Relaxed structures: P42/mnm TiO2(101) on P212121 BaSiO3(001)

1 cell of TiO2(101) on 1 of BaSiO3(001), with [010] along [100]; the film is strained by +2.2% and −0.4% in the plane and −0.3% along its normal. The learned potential PET-MAD placed the film on the substrate, for up to three pairs of terminations. DFT then relaxed up to 6 Å on each side of the interface, with the rest of the substrate held and the rest of the film rigid, and the same atoms of each slab alone.

The strained slab of P42/mnm TiO2(101) alone (32 O and 16 Ti atoms), relaxed in r2SCAN+rVV10:
48
Lattice="4.5694 0 0 0 5.5765 0 0 0 32" pbc="T T F"
O 3.658 2.585 6.632
O 3.396 5.373 6.633
Ti 4.443 1.163 7.414
Ti 2.61 3.95 7.414
O 1.455 2.256 8.084
O 1.028 5.044 8.084
O 3.731 1.004 9.079
O 3.323 3.791 9.079
Ti 2.284 2.197 9.772
Ti 0.201 4.985 9.771
O 1.455 0.676 10.562
O 1.029 3.464 10.562
O 3.289 2.175 11.509
O 3.765 4.964 11.51
Ti 2.385 0.649 12.281
Ti 0.102 3.438 12.28
O 1.013 1.875 13.039
O 1.472 4.663 13.039
O 3.296 0.574 14
O 3.758 3.362 14
Ti 0.102 1.8 14.759
Ti 2.385 4.588 14.759
O 1.013 0.238 15.517
O 1.472 3.025 15.518
O 3.758 1.725 16.479
O 3.296 4.513 16.478
Ti 0.102 0.163 17.237
Ti 2.385 2.951 17.237
O 1.472 1.388 17.996
O 1.013 4.177 17.996
O 3.758 0.087 18.957
O 3.296 2.876 18.956
Ti 2.385 1.314 19.716
Ti 0.102 4.103 19.715
O 1.001 2.593 20.486
O 1.482 5.381 20.485
O 3.319 1.299 21.439
O 3.734 4.087 21.44
Ti 4.556 2.57 22.231
Ti 2.499 5.358 22.232
O 1.044 0.981 22.918
O 1.438 3.769 22.919
O 3.747 2.487 23.926
O 3.306 5.276 23.924
Ti 0.338 0.847 24.577
Ti 2.144 3.634 24.579
O 1.394 2.178 25.373
O 1.091 4.968 25.373
